Relaxed surfaces of Sc4ON3 (Pm-3m)

Miller indices refer to the conventional cell with roughly a = 4.5 Å. A slab's termination, or an adsorbate's site, needn't be the most stable one. Unless it was free, the lattice is the bulk crystal's, which may come from another functional.

A (100) slab (9 N, 3 O and 12 Sc atoms), relaxed in r2SCAN with the first 8 atoms held:
24
Lattice="4.4777 0 0 0 4.4777 0 0 0 26.0942" pbc="T T F"
N 0 0 11.928
Sc 2.239 0 11.928
Sc 0 2.239 11.928
O 2.239 2.239 11.928
Sc 0 0 14.167
N 2.239 0 14.167
N 0 2.239 14.167
Sc 2.239 2.239 14.167
N 0 0 7.409
Sc 2.239 0 7.547
Sc 0 2.239 7.547
O 2.239 2.239 7.49
Sc 0 0 9.716
N 2.239 0 9.654
N 0 2.239 9.654
Sc 2.239 2.239 9.716
N 0 0 16.43
Sc 2.239 0 16.391
Sc 0 2.239 16.391
O 2.239 2.239 16.433
Sc 0 0 18.574
N 2.239 0 18.6
N 0 2.239 18.6
Sc 2.239 2.239 18.626
